Relaxed point defects in BaZn2P2 (Pnma)

Each is one defect in a periodic cell, named by the atoms that it adds and removes. Nearby atoms may have rearranged, and its site needn't be the most stable one. Unless it was free, the lattice is the bulk crystal's, which may come from another functional.

One interstitial Zn atom (Ba12P24Zn25, charge +1, atomic moments summing to 0.5 μB), loosely relaxed in r2SCAN+rVV10:
61
Lattice="-9.6887 0 0 0 0 -10.5147 0 -12.2995 0" pbc="T T T"
P -6.304 -11.293 -10.121
P -6.296 -7.162 -10.077
Zn -8.803 -3.183 -10.051
P -6.31 -3.035 -10.126
Zn -8.804 -11.167 -10.049
Zn -8.732 -7.175 -9.996
Zn -5.302 -9.205 -9.261
Zn -5.3 -5.123 -9.259
Zn -7.397 -1.022 -9.3
Zn -5.009 -1.013 -9.196
P -9.499 -9.208 -8.857
P -9.499 -5.147 -8.856
P -9.629 -1.029 -8.861
Ba -2.442 -11.244 -8.703
Ba -2.471 -7.187 -8.72
Ba -2.441 -3.113 -8.701
Ba -7.313 -7.177 -7.075
Ba -7.267 -11.213 -7.022
Ba -7.269 -3.121 -7.024
P -4.634 -9.217 -6.935
P -4.633 -5.124 -6.933
P -4.516 -1.019 -6.892
Zn -0.443 -9.217 -6.485
Zn -0.444 -5.128 -6.486
Zn -0.448 -1.025 -6.462
Zn -3.848 -11.244 -5.803
Zn -3.881 -7.172 -5.816
Zn -3.849 -3.093 -5.804
P -1.422 -11.262 -5.707
P -1.441 -7.173 -5.718
P -1.422 -3.083 -5.705
P -8.248 -1.023 -4.883
P -8.252 -9.202 -4.803
P -8.248 -5.145 -4.806
Zn -5.78 -1.026 -4.798
Zn -5.8 -9.204 -4.719
Zn -5.797 -5.152 -4.72
Zn -9.234 -11.265 -4.053
Zn -9.234 -3.084 -4.051
Zn -9.256 -7.175 -4.016
P -5.051 -11.275 -3.63
P -5.04 -7.178 -3.601
P -5.052 -3.076 -3.63
Ba -2.391 -9.21 -3.461
Ba -2.392 -5.136 -3.463
Ba -2.392 -1.021 -3.497
Ba -7.209 -1.012 -1.995
Ba -7.226 -9.193 -1.833
Ba -7.228 -5.136 -1.836
P -0.228 -11.268 -1.699
P -0.241 -7.169 -1.661
P -0.231 -3.069 -1.7
Zn -4.386 -11.291 -1.298
Zn -4.405 -7.177 -1.253
Zn -4.383 -3.061 -1.298
Zn -1.007 -9.214 -0.56
Zn -1.005 -5.131 -0.56
Zn -0.989 -1.023 -0.599
P -3.417 -1.03 -0.474
P -3.465 -9.245 -0.448
P -3.464 -5.115 -0.446

P in place of one Ba atom (Ba11P25Zn24, charge +1), loosely relaxed in r2SCAN+rVV10:
60
Lattice="-9.6887 0 0 0 0 -10.5147 0 -12.2995 0" pbc="T T T"
P -6.327 -7.14 -10.124
P -6.331 -3.089 -10.119
Zn -8.765 -7.17 -9.977
Zn -8.766 -3.081 -9.971
P -6.337 -11.268 -9.746
Zn -8.698 -11.277 -9.536
Zn -5.261 -9.114 -9.427
Zn -5.251 -1.122 -9.429
Zn -5.341 -5.117 -9.315
P -9.549 -9.19 -8.846
P -9.511 -5.132 -8.843
P -9.547 -1.072 -8.838
Ba -2.444 -11.288 -8.699
Ba -2.477 -7.181 -8.702
Ba -2.481 -3.076 -8.695
P -6.226 -11.299 -7.498
Ba -7.365 -7.262 -7.076
Ba -7.355 -2.977 -7.078
P -4.864 -9.505 -7.013
P -4.735 -5.127 -6.961
P -4.828 -0.776 -7.008
Zn -0.377 -9.301 -6.494
Zn -0.506 -5.127 -6.505
Zn -0.394 -0.952 -6.492
Zn -3.805 -11.277 -5.668
P -1.46 -11.271 -5.689
P -1.486 -7.21 -5.735
Zn -3.844 -6.96 -5.667
Zn -3.855 -3.275 -5.674
P -1.492 -3.049 -5.727
P -8.275 -9.258 -4.802
P -8.347 -5.118 -4.836
P -8.271 -0.988 -4.821
Zn -5.878 -9.292 -4.735
Zn -5.898 -5.132 -4.733
Zn -5.866 -0.98 -4.722
Zn -9.244 -11.277 -4.013
Zn -9.2 -7.216 -4.014
Zn -9.197 -3.025 -4.015
P -5.097 -7.186 -3.645
P -5.096 -3.078 -3.64
P -5.066 -11.28 -3.548
Ba -2.334 -9.192 -3.442
Ba -2.277 -5.128 -3.381
Ba -2.331 -1.053 -3.446
Ba -7.285 -5.113 -1.851
Ba -7.294 -9.274 -1.771
Ba -7.291 -0.953 -1.771
P -0.227 -7.169 -1.67
P -0.227 -3.061 -1.663
P -0.207 -11.262 -1.631
Zn -4.19 -11.278 -1.331
Zn -4.402 -7.167 -1.304
Zn -4.409 -3.091 -1.302
P -3.42 -9.22 -0.47
Zn -0.959 -9.239 -0.516
Zn -0.976 -5.125 -0.5
P -3.416 -1.043 -0.476
Zn -0.953 -0.999 -0.515
P -3.437 -5.129 -0.448

P in place of one Ba atom (Ba11P25Zn24, charge -1), relaxed in r2SCAN+rVV10:
60
Lattice="-9.6887 0 0 0 0 -10.5147 0 -12.2995 0" pbc="T T T"
P -6.312 -7.151 -10.074
P -6.288 -3.068 -10.099
Zn -8.753 -7.141 -9.985
Zn -8.723 -3.124 -9.978
P -6.375 -11.24 -9.936
Zn -8.79 -10.982 -9.944
Zn -5.339 -5.113 -9.261
Zn -5.399 -9.206 -9.171
Zn -5.444 -1.074 -9.079
P -9.627 -9.109 -8.873
P -9.496 -5.13 -8.832
P -9.409 -1.027 -8.833
Ba -2.512 -11.256 -8.672
Ba -2.508 -7.183 -8.674
Ba -2.454 -3.068 -8.679
P -7.55 -12.218 -8.156
Ba -7.329 -7.264 -7.06
Ba -7.288 -3.016 -7.068
P -4.627 -9.203 -6.903
P -4.637 -5.12 -6.924
P -4.495 -1.06 -6.881
Zn -0.379 -9.29 -6.49
Zn -0.44 -5.127 -6.469
Zn -0.405 -0.955 -6.44
Zn -3.941 -11.265 -5.804
Zn -3.875 -7.173 -5.793
Zn -3.846 -3.096 -5.775
P -1.48 -11.257 -5.683
P -1.418 -7.181 -5.702
P -1.401 -3.07 -5.698
Zn -5.862 -9.331 -4.805
P -8.248 -9.237 -4.828
P -8.222 -5.125 -4.814
P -8.227 -1.006 -4.828
Zn -5.818 -0.944 -4.816
Zn -5.792 -5.13 -4.716
Zn -9.199 -11.267 -4.084
Zn -9.215 -7.189 -4.026
Zn -9.189 -3.061 -4.028
P -5.052 -7.191 -3.603
P -5.043 -3.055 -3.59
P -5.051 -11.284 -3.542
Ba -2.393 -9.198 -3.477
Ba -2.374 -1.033 -3.485
Ba -2.372 -5.134 -3.445
Ba -7.203 -9.199 -1.848
Ba -7.222 -5.125 -1.838
Ba -7.218 -0.983 -1.84
P -0.197 -11.217 -1.666
P -0.237 -7.153 -1.675
P -0.206 -3.054 -1.654
Zn -4.275 -11.338 -1.273
Zn -4.412 -7.172 -1.256
Zn -4.37 -3.076 -1.251
Zn -0.939 -0.957 -0.592
Zn -1.07 -9.177 -0.544
Zn -0.979 -5.121 -0.519
P -3.532 -9.251 -0.421
P -3.42 -5.133 -0.423
P -3.371 -1.05 -0.406

P in place of one Ba atom (Ba11P25Zn24, charge -3), loosely relaxed in r2SCAN+rVV10:
60
Lattice="-9.6887 0 0 0 0 -10.5147 0 -12.2995 0" pbc="T T T"
P -6.066 -11.195 -10.098
P -6.285 -7.16 -10.116
Zn -8.727 -7.118 -10.027
Zn -8.723 -3.247 -10.035
P -6.285 -3.024 -10.015
Zn -5.354 -5.109 -9.27
Zn -5.25 -9.168 -9.24
P -0.034 -1.313 -9.164
Zn -8.107 -10.688 -9.144
P -9.605 -9.04 -8.882
Ba -2.461 -11.362 -8.792
P -9.501 -5.187 -8.841
Zn -6.006 -0.839 -8.773
Ba -2.485 -7.161 -8.699
Ba -2.603 -3.023 -8.738
P -8.308 -0.277 -7.88
Ba -7.311 -7.271 -7.112
Ba -7.404 -3.091 -7.001
P -4.602 -9.181 -6.944
P -4.636 -5.123 -6.93
P -4.612 -1.041 -6.863
Zn -0.44 -9.226 -6.505
Zn -0.471 -5.116 -6.491
Zn -0.201 -0.823 -6.221
Zn -3.949 -11.258 -5.852
P -1.524 -11.203 -5.777
Zn -3.879 -7.175 -5.784
Zn -3.85 -3.075 -5.794
P -1.358 -3.018 -5.763
P -1.434 -7.144 -5.686
Zn -5.87 -9.374 -4.857
P -8.251 -9.277 -4.909
P -8.205 -5.204 -4.829
Zn -5.771 -5.15 -4.725
Zn -5.824 -0.968 -4.721
P -8.169 -1.121 -4.518
Zn -9.21 -11.288 -4.089
Zn -9.184 -7.235 -4.041
Zn -9.188 -3.17 -3.986
P -5.036 -11.253 -3.585
P -5.053 -7.212 -3.613
P -5.015 -3.087 -3.595
Ba -2.39 -0.975 -3.568
Ba -2.378 -9.227 -3.481
Ba -2.361 -5.087 -3.449
Ba -7.224 -9.246 -1.859
P -0.209 -11.183 -1.834
Ba -7.168 -5.098 -1.848
P -0.181 -7.139 -1.708
P -0.221 -3.13 -1.725
Ba -7.271 -0.937 -1.617
Zn -4.298 -11.264 -1.285
Zn -4.357 -7.182 -1.286
Zn -4.383 -3.009 -1.238
Zn -0.893 -0.908 -0.789
Zn -0.905 -9.233 -0.606
P -3.307 -1.006 -0.588
P -3.344 -9.194 -0.464
Zn -0.983 -5.12 -0.536
P -3.438 -5.127 -0.444

P in place of one Ba atom (Ba11P25Zn24, charge -5), loosely relaxed in r2SCAN+rVV10:
60
Lattice="-9.6887 0 0 0 0 -10.5147 0 -12.2995 0" pbc="T T T"
P -6.122 -11.156 -10.175
P -6.284 -7.121 -10.096
Zn -8.716 -7.169 -9.989
P -6.285 -2.951 -9.959
Zn -8.747 -3.072 -9.946
Zn -5.262 -9.176 -9.277
Zn -5.35 -5.05 -9.219
Zn -8.316 -11.089 -9.141
P -9.596 -1.005 -9.057
P -9.595 -9.127 -8.91
Ba -2.5 -11.313 -8.81
P -9.464 -5.141 -8.801
Ba -2.487 -7.169 -8.664
Ba -2.448 -2.93 -8.656
Zn -5.84 -0.707 -8.714
P -7.359 -11.793 -7.168
P -4.594 -9.224 -6.969
Ba -7.267 -7.29 -7.044
Ba -7.43 -2.921 -6.982
P -4.676 -5.165 -6.906
P -4.473 -1.183 -6.786
Zn -9.475 -0.326 -6.626
Zn -0.463 -9.196 -6.534
Zn -0.464 -5.19 -6.444
Zn -3.884 -11.331 -5.862
P -1.485 -11.202 -5.82
Zn -3.958 -7.235 -5.74
P -1.485 -7.179 -5.664
Zn -3.798 -3.219 -5.738
P -1.39 -3.203 -5.658
Zn -6.383 -10.319 -5.644
P -8.35 -9.234 -4.894
P -8.183 -5.165 -4.812
Zn -5.76 -5.111 -4.669
Zn -5.87 -1.031 -4.698
P -8.302 -1.148 -4.558
Zn -9.295 -11.275 -4.083
Zn -9.198 -7.174 -4.024
Zn -9.265 -3.182 -3.962
P -5.05 -11.302 -3.681
Ba -2.332 -1.029 -3.631
Ba -2.452 -9.254 -3.523
P -5.028 -7.108 -3.539
P -5.032 -3.08 -3.532
Ba -2.376 -5.153 -3.373
Ba -7.114 -9.224 -2.015
P -0.238 -11.211 -1.811
Ba -7.189 -5.044 -1.795
P -0.178 -7.139 -1.687
Ba -7.309 -0.913 -1.655
P -0.211 -3.128 -1.638
Zn -4.385 -11.281 -1.337
Zn -4.345 -7.112 -1.243
Zn -4.399 -3.001 -1.184
Zn -0.982 -0.953 -0.696
Zn -0.927 -9.236 -0.612
P -3.346 -0.994 -0.589
P -3.369 -9.181 -0.506
Zn -0.954 -5.113 -0.468
P -3.401 -5.077 -0.346

P in place of one Ba atom (Ba11P25Zn24, charge -2, atomic moments summing to 0.6 μB), loosely relaxed in r2SCAN+rVV10:
60
Lattice="-9.6887 0 0 0 0 -10.5147 0 -12.2995 0" pbc="T T T"
P -6.096 -11.198 -10.118
P -6.293 -7.146 -10.099
Zn -8.739 -7.118 -10.008
Zn -8.723 -3.202 -9.99
P -6.284 -3.012 -10.032
Zn -8.298 -10.77 -9.497
Zn -5.338 -5.1 -9.268
Zn -5.28 -9.171 -9.231
P -9.61 -9.053 -8.868
P -9.641 -1.259 -8.91
Zn -5.853 -0.884 -8.86
Ba -2.505 -11.306 -8.751
P -9.503 -5.164 -8.837
Ba -2.493 -7.157 -8.696
Ba -2.569 -3.043 -8.708
P -8.085 -0.144 -7.911
Ba -7.312 -7.276 -7.088
Ba -7.349 -3.094 -7.023
P -4.606 -9.201 -6.941
P -4.646 -5.123 -6.925
P -4.575 -1.053 -6.871
Zn -0.406 -9.263 -6.497
Zn -0.451 -5.135 -6.483
Zn -0.388 -0.952 -6.413
Zn -3.934 -11.267 -5.83
Zn -3.876 -7.181 -5.807
Zn -3.868 -3.086 -5.78
P -1.487 -11.253 -5.743
P -1.432 -7.172 -5.697
P -1.409 -3.087 -5.703
P -8.246 -9.264 -4.872
Zn -5.855 -9.346 -4.842
P -8.217 -5.172 -4.816
Zn -5.844 -0.955 -4.778
Zn -5.783 -5.145 -4.716
P -8.242 -1.059 -4.715
Zn -9.233 -11.273 -4.067
Zn -9.196 -7.221 -4.035
Zn -9.188 -3.123 -3.995
P -5.033 -11.268 -3.59
P -5.043 -7.206 -3.616
P -5.047 -3.065 -3.588
Ba -2.37 -9.241 -3.48
Ba -2.381 -1.011 -3.523
Ba -2.375 -5.117 -3.444
Ba -7.197 -9.222 -1.878
Ba -7.182 -5.082 -1.833
Ba -7.223 -0.952 -1.754
P -0.134 -11.215 -1.698
P -0.198 -7.138 -1.695
P -0.191 -3.079 -1.676
Zn -4.31 -11.275 -1.299
Zn -4.381 -7.173 -1.272
Zn -4.371 -3.013 -1.242
Zn -0.915 -0.93 -0.667
Zn -0.942 -9.218 -0.578
P -3.381 -9.197 -0.468
Zn -0.98 -5.107 -0.53
P -3.312 -1.009 -0.531
P -3.431 -5.115 -0.447

P in place of one Ba atom (Ba11P25Zn24, charge -4, atomic moments summing to 0.5 μB), relaxed in r2SCAN+rVV10:
60
Lattice="-9.6887 0 0 0 0 -10.5147 0 -12.2995 0" pbc="T T T"
P -6.174 -11.165 -10.073
P -6.28 -7.118 -10.09
Zn -8.711 -7.176 -9.988
Zn -8.728 -3.072 -9.963
P -6.277 -2.945 -9.973
Zn -5.267 -9.164 -9.259
Zn -5.34 -5.05 -9.23
Zn -8.377 -11.168 -9.075
P -9.618 -1.03 -9.059
P -9.575 -9.151 -8.892
Ba -2.523 -11.297 -8.793
P -9.46 -5.138 -8.822
Ba -2.478 -7.177 -8.669
Ba -2.456 -2.952 -8.676
Zn -5.8 -0.771 -8.722
P -7.363 -11.902 -7.057
Ba -7.27 -7.273 -7.038
Ba -7.376 -3 -7.005
P -4.626 -9.228 -6.947
P -4.663 -5.159 -6.91
P -4.425 -1.163 -6.804
Zn -9.662 -0.451 -6.698
Zn -0.46 -9.188 -6.526
Zn -0.466 -5.158 -6.46
Zn -3.893 -11.305 -5.849
P -1.489 -11.196 -5.796
Zn -3.961 -7.234 -5.735
P -1.484 -7.162 -5.674
Zn -3.791 -3.21 -5.749
P -1.371 -3.144 -5.69
Zn -6.391 -10.309 -5.601
P -8.353 -9.218 -4.888
P -8.189 -5.148 -4.81
Zn -5.756 -5.12 -4.67
P -8.237 -1.049 -4.692
Zn -5.787 -1.043 -4.704
Zn -9.313 -11.247 -4.088
Zn -9.213 -7.164 -4.021
Zn -9.245 -3.126 -4.027
P -5.06 -11.299 -3.651
Ba -2.353 -1.021 -3.612
Ba -2.456 -9.239 -3.501
P -5.026 -7.109 -3.538
P -5.027 -3.085 -3.542
Ba -2.365 -5.129 -3.391
Ba -7.127 -9.217 -1.995
P -0.226 -11.221 -1.808
Ba -7.188 -5.053 -1.798
P -0.188 -7.138 -1.682
P -0.18 -3.083 -1.678
Ba -7.283 -0.901 -1.693
Zn -4.386 -11.281 -1.293
Zn -4.343 -7.108 -1.245
Zn -4.395 -3.005 -1.195
Zn -0.992 -0.942 -0.702
Zn -0.924 -9.255 -0.592
P -3.359 -0.997 -0.574
P -3.384 -9.186 -0.492
Zn -0.941 -5.095 -0.491
P -3.389 -5.073 -0.363

P in place of one Zn atom (Ba12P25Zn23, charge +3), relaxed in r2SCAN+rVV10:
60
Lattice="-9.6887 0 0 0 0 -10.5147 0 -12.2995 0" pbc="T T T"
P -6.262 -11.266 -10.097
Zn -8.685 -11.277 -9.956
P -6.251 -7.169 -10.044
Zn -8.699 -7.149 -9.972
Zn -8.693 -3.1 -9.972
P -6.246 -3.063 -10.042
Zn -5.279 -9.223 -9.26
Zn -5.284 -5.119 -9.259
Zn -5.278 -1.014 -9.259
P -9.481 -9.247 -8.905
P -9.467 -5.13 -8.859
P -9.474 -1.018 -8.911
Ba -2.473 -11.284 -8.694
Ba -2.474 -7.16 -8.717
Ba -2.474 -3.109 -8.715
Ba -7.262 -11.284 -7.135
Ba -7.283 -7.179 -7.068
Ba -7.278 -3.071 -7.068
P -4.622 -9.241 -6.877
P -4.636 -5.118 -6.908
P -4.618 -1.001 -6.881
Zn -0.478 -9.173 -6.559
Zn -0.459 -1.086 -6.562
Zn -0.44 -5.122 -6.52
Zn -3.884 -7.162 -5.8
Zn -3.881 -3.077 -5.798
Zn -3.968 -11.273 -5.749
P -1.419 -7.17 -5.713
P -1.422 -3.081 -5.712
P -1.259 -11.285 -5.621
P -8.306 -9.354 -4.763
P -8.249 -5.117 -4.823
P -8.302 -0.894 -4.766
Zn -5.804 -9.273 -4.668
Zn -5.821 -5.134 -4.716
Zn -5.801 -1.008 -4.674
P -9.267 -11.269 -4.118
Zn -9.322 -7.119 -3.989
Zn -9.326 -3.114 -3.986
P -5.052 -11.288 -3.566
P -5.091 -7.196 -3.604
P -5.089 -3.072 -3.601
Ba -2.464 -9.183 -3.452
Ba -2.436 -5.122 -3.452
Ba -2.464 -1.073 -3.447
P -0.202 -11.262 -1.94
Ba -7.193 -9.177 -1.759
Ba -7.215 -5.111 -1.801
Ba -7.189 -1.059 -1.763
P -0.192 -7.159 -1.666
P -0.191 -3.078 -1.663
Zn -4.377 -11.28 -1.237
Zn -4.395 -7.182 -1.244
Zn -4.395 -3.078 -1.24
Zn -0.978 -9.147 -0.566
Zn -0.979 -1.098 -0.565
P -3.416 -5.134 -0.459
Zn -0.972 -5.124 -0.544
P -3.392 -9.25 -0.442
P -3.39 -1.015 -0.44

P in place of one Zn atom (Ba12P25Zn23, charge +1), loosely relaxed in r2SCAN+rVV10:
60
Lattice="-9.6887 0 0 0 0 -10.5147 0 -12.2995 0" pbc="T T T"
P -6.286 -7.173 -10.083
Zn -8.687 -3.098 -10.052
P -6.29 -3.059 -10.085
Zn -8.686 -7.155 -10.043
P -6.232 -11.263 -9.843
P -8.431 -11.272 -9.735
Zn -5.313 -5.117 -9.275
Zn -5.277 -9.154 -9.199
Zn -5.28 -1.081 -9.201
P -9.38 -9.408 -8.903
P -9.492 -5.132 -8.866
P -9.386 -0.848 -8.914
Ba -2.529 -11.279 -8.702
Ba -2.451 -7.189 -8.728
Ba -2.452 -3.073 -8.736
Ba -7.3 -7.172 -7.056
Ba -7.301 -3.081 -7.057
P -4.624 -9.191 -6.878
P -4.628 -5.12 -6.938
P -4.628 -1.05 -6.877
Ba -7.171 -11.278 -6.839
Zn -0.403 -9.265 -6.48
Zn -0.437 -5.126 -6.508
Zn -0.409 -0.975 -6.489
Zn -3.881 -11.27 -5.8
P -1.466 -11.269 -5.772
Zn -3.855 -7.151 -5.808
P -1.399 -7.184 -5.757
Zn -3.852 -3.088 -5.815
P -1.394 -3.062 -5.766
P -8.251 -9.211 -4.78
P -8.248 -5.126 -4.812
P -8.255 -1.038 -4.779
Zn -5.806 -5.13 -4.727
Zn -5.809 -9.173 -4.649
Zn -5.815 -1.09 -4.64
Zn -9.31 -11.272 -4.063
Zn -9.236 -7.172 -4.011
Zn -9.239 -3.076 -4.014
P -5.077 -11.278 -3.598
P -5.038 -7.154 -3.591
P -5.032 -3.107 -3.595
Ba -2.407 -9.198 -3.516
Ba -2.367 -5.132 -3.475
Ba -2.41 -1.041 -3.518
P -0.514 -11.268 -1.883
Ba -7.325 -9.345 -1.754
Ba -7.215 -5.119 -1.842
P -0.246 -3.054 -1.652
Ba -7.34 -0.876 -1.745
P -0.236 -7.182 -1.648
Zn -4.263 -11.279 -1.357
Zn -4.408 -7.185 -1.26
Zn -4.411 -3.077 -1.261
Zn -1.008 -9.304 -0.599
Zn -0.988 -5.124 -0.562
Zn -1.012 -0.938 -0.6
P -3.469 -9.244 -0.427
P -3.429 -5.134 -0.445
P -3.473 -1.022 -0.429

P in place of one Zn atom (Ba12P25Zn23, charge +2, atomic moments summing to 0.5 μB), loosely relaxed in r2SCAN+rVV10:
60
Lattice="-9.6887 0 0 0 0 -10.5147 0 -12.2995 0" pbc="T T T"
P -6.258 -11.266 -10.088
P -6.259 -7.163 -10.054
P -6.256 -3.068 -10.056
Zn -8.709 -11.274 -9.953
Zn -8.707 -7.16 -9.974
Zn -8.704 -3.087 -9.976
Zn -5.282 -9.219 -9.267
Zn -5.284 -5.12 -9.262
Zn -5.283 -1.02 -9.269
P -9.467 -9.233 -8.867
P -9.47 -5.13 -8.857
P -9.463 -1.028 -8.869
Ba -2.469 -11.283 -8.726
Ba -2.466 -7.171 -8.712
Ba -2.464 -3.096 -8.714
Ba -7.271 -11.281 -7.133
Ba -7.296 -7.19 -7.064
Ba -7.293 -3.069 -7.068
P -4.641 -9.228 -6.895
P -4.636 -5.12 -6.911
P -4.639 -1.014 -6.901
Zn -0.495 -9.196 -6.552
Zn -0.49 -1.06 -6.551
Zn -0.444 -5.123 -6.511
Zn -3.924 -11.272 -5.795
P -1.405 -11.277 -5.754
Zn -3.884 -7.169 -5.8
Zn -3.881 -3.073 -5.801
P -1.425 -7.173 -5.709
P -1.429 -3.078 -5.708
P -8.298 -9.366 -4.77
P -8.255 -5.121 -4.81
P -8.29 -0.896 -4.781
Zn -5.798 -9.281 -4.686
Zn -5.816 -5.131 -4.716
Zn -5.795 -1.006 -4.694
P -9.311 -11.275 -4.092
Zn -9.308 -7.161 -3.998
Zn -9.306 -3.079 -3.999
P -5.032 -11.29 -3.578
P -5.086 -7.2 -3.605
P -5.076 -3.069 -3.6
Ba -2.422 -9.216 -3.455
Ba -2.421 -5.125 -3.45
Ba -2.417 -1.033 -3.456
Ba -7.191 -9.196 -1.76
Ba -7.22 -5.111 -1.798
Ba -7.187 -1.034 -1.767
P -0.158 -11.26 -1.735
P -0.196 -7.168 -1.666
P -0.197 -3.068 -1.666
Zn -4.37 -11.28 -1.237
Zn -4.394 -7.177 -1.247
Zn -4.391 -3.08 -1.244
Zn -0.958 -9.179 -0.542
P -3.409 -5.133 -0.452
Zn -0.965 -5.125 -0.545
Zn -0.954 -1.057 -0.546
P -3.393 -9.235 -0.446
P -3.387 -1.029 -0.447

Ba in place of one P atom (Ba13P23Zn24, charge +1), loosely relaxed in r2SCAN+rVV10:
60
Lattice="-9.6887 0 0 0 0 -10.5147 0 -12.2995 0" pbc="T T T"
Zn -8.577 -11.283 -10.052
P -6.328 -7.192 -10.117
P -6.307 -3.088 -10.113
Zn -8.766 -3.091 -9.955
Zn -8.775 -7.167 -9.947
Zn -5.346 -5.137 -9.296
Zn -5.257 -1.223 -9.195
Zn -5.156 -8.915 -9.113
P -9.48 -5.128 -8.856
P -9.444 -9.244 -8.832
P -9.471 -1.024 -8.841
Ba -2.447 -3.152 -8.652
Ba -2.409 -7.068 -8.64
Ba -2.427 -11.289 -8.537
Ba -7.295 -11.295 -7.137
Ba -7.345 -7.174 -7.071
Ba -7.34 -3.081 -7.081
P -4.64 -9.202 -6.894
P -4.714 -5.129 -6.936
P -4.655 -1.056 -6.935
Zn -0.506 -9.226 -6.507
Zn -0.459 -5.123 -6.48
Zn -0.503 -1.036 -6.497
Zn -3.955 -11.293 -5.807
Zn -3.941 -7.117 -5.781
Zn -3.947 -3.113 -5.79
P -1.498 -11.282 -5.666
P -1.493 -7.154 -5.706
P -1.49 -3.103 -5.708
P -8.328 -9.229 -4.869
P -8.283 -5.134 -4.817
P -8.32 -1.039 -4.849
Zn -5.892 -9.227 -4.725
Zn -5.855 -5.133 -4.703
Zn -5.886 -1.038 -4.745
Zn -9.315 -11.282 -4.09
Zn -9.324 -7.155 -4.081
Zn -9.318 -3.108 -4.066
P -5.121 -11.286 -3.749
P -5.119 -7.19 -3.58
P -5.129 -3.076 -3.592
Ba -2.46 -9.162 -3.503
Ba -2.466 -1.103 -3.49
Ba -2.462 -5.126 -3.429
Ba -7.608 -9.031 -1.925
Ba -7.534 -1.194 -1.876
Ba -7.298 -5.134 -1.818
P -0.341 -11.272 -1.719
P -0.312 -7.118 -1.681
P -0.305 -3.125 -1.682
Zn -2.564 -11.28 -1.188
Zn -4.435 -7.171 -1.25
Zn -4.457 -3.087 -1.245
Ba -5.453 -11.184 -0.815
Zn -1.029 -5.119 -0.527
Zn -0.931 -9.12 -0.418
P -3.469 -5.124 -0.43
Zn -0.947 -1.13 -0.443
P -3.33 -9.137 -0.294
P -3.386 -1.093 -0.329

Ba in place of one P atom (Ba13P23Zn24, charge +3), loosely relaxed in r2SCAN+rVV10:
60
Lattice="-9.6887 0 0 0 0 -10.5147 0 -12.2995 0" pbc="T T T"
P -6.343 -11.264 -10.186
P -6.289 -7.104 -10.06
P -6.281 -3.132 -10.057
Zn -8.784 -11.276 -10.007
Zn -8.787 -7.098 -9.95
Zn -8.784 -3.186 -9.95
Zn -5.335 -9.187 -9.325
Zn -5.337 -1.046 -9.335
Zn -5.249 -5.122 -9.248
P -9.457 -9.227 -8.878
P -9.449 -1.049 -8.88
P -9.535 -5.142 -8.839
Ba -2.44 -7.173 -8.723
Ba -2.439 -3.09 -8.728
Ba -2.371 -11.284 -8.579
Ba -7.243 -11.277 -7.141
Ba -7.354 -7.122 -7.138
Ba -7.351 -3.125 -7.136
P -4.542 -1.035 -7.063
P -4.543 -9.221 -7.043
P -4.586 -5.129 -6.912
Zn -0.419 -9.242 -6.51
Zn -0.438 -5.124 -6.489
Zn -0.41 -1.007 -6.51
Zn -3.786 -7.141 -5.845
Zn -3.781 -3.113 -5.85
Zn -3.971 -11.285 -5.658
P -1.389 -11.276 -5.684
P -1.347 -7.19 -5.72
P -1.343 -3.06 -5.724
Zn -5.672 -1.362 -5.05
Zn -5.698 -8.883 -5.04
P -8.082 -9.243 -4.784
P -8.203 -5.124 -4.825
Zn -5.784 -5.124 -4.765
P -8.075 -1.009 -4.778
Zn -9.244 -11.276 -4.083
Zn -9.191 -7.162 -4.047
Zn -9.192 -3.089 -4.044
P -4.982 -7.176 -3.601
P -4.97 -3.068 -3.605
Ba -2.289 -9.183 -3.488
Ba -2.343 -5.13 -3.466
Ba -2.285 -1.07 -3.489
Ba -6.015 -11.291 -3.177
Ba -7.219 -5.124 -1.846
P -0.198 -11.263 -1.713
P -0.271 -7.128 -1.674
P -0.275 -3.106 -1.672
Ba -7.493 -8.916 -1.62
Ba -7.517 -1.328 -1.596
Zn -4.412 -7.163 -1.244
Zn -4.414 -3.092 -1.245
Zn -4.207 -11.277 -0.675
P -3.386 -9.195 -0.486
Zn -0.982 -9.234 -0.538
P -3.434 -5.129 -0.454
Zn -1.022 -5.126 -0.536
P -3.383 -1.056 -0.49
Zn -0.984 -1.011 -0.539

Ba in place of one P atom (Ba13P23Zn24, charge +5), relaxed in r2SCAN+rVV10:
60
Lattice="-9.6887 0 0 0 0 -10.5147 0 -12.2995 0" pbc="T T T"
P -6.334 -7.079 -10.182
P -6.333 -3.154 -10.183
Zn -9.134 -11.274 -9.993
Zn -8.733 -7.134 -10.039
Zn -8.73 -3.116 -10.038
Ba -5.898 -11.277 -9.533
Zn -5.238 -5.12 -9.302
Zn -4.96 -8.482 -9.109
Zn -4.954 -1.766 -9.101
P -9.367 -9.24 -8.88
P -9.431 -5.127 -8.876
P -9.359 -1.013 -8.879
Ba -2.237 -7.074 -8.751
Ba -2.237 -3.194 -8.756
Ba -2.369 -11.292 -8.642
Ba -7.349 -7.15 -7.084
Ba -7.357 -3.103 -7.079
P -4.735 -9.282 -6.971
P -4.654 -5.116 -6.983
P -4.737 -0.95 -6.972
Ba -7.596 -11.28 -6.733
Zn -0.472 -9.185 -6.489
Zn -0.43 -5.124 -6.509
Zn -0.471 -1.054 -6.491
Zn -3.895 -7.133 -5.873
Zn -3.891 -3.1 -5.876
Zn -3.863 -11.269 -5.83
P -1.456 -7.159 -5.762
P -1.452 -3.079 -5.763
P -1.429 -11.27 -5.701
P -8.316 -9.184 -4.756
P -8.294 -5.13 -4.839
Zn -5.826 -5.129 -4.783
P -8.316 -1.069 -4.758
Zn -5.838 -9.168 -4.716
Zn -5.835 -1.096 -4.723
Zn -9.308 -11.276 -3.982
Zn -9.293 -7.123 -4.027
Zn -9.294 -3.13 -4.026
P -5.074 -11.282 -3.652
P -5.057 -7.166 -3.659
P -5.059 -3.093 -3.66
Ba -2.375 -9.122 -3.524
Ba -2.427 -5.119 -3.496
Ba -2.37 -1.122 -3.527
Ba -7.285 -9.118 -1.901
Ba -7.255 -5.117 -1.919
Ba -7.289 -1.118 -1.904
P -0.246 -11.274 -1.669
P -0.258 -7.184 -1.669
P -0.257 -3.065 -1.667
Zn -3.986 -11.279 -1.589
Zn -4.409 -7.121 -1.326
Zn -4.408 -3.131 -1.327
Zn -1.019 -9.214 -0.578
Zn -0.968 -5.126 -0.619
Zn -1.014 -1.04 -0.577
P -3.409 -5.131 -0.476
P -3.535 -9.26 -0.426
P -3.529 -1.007 -0.427
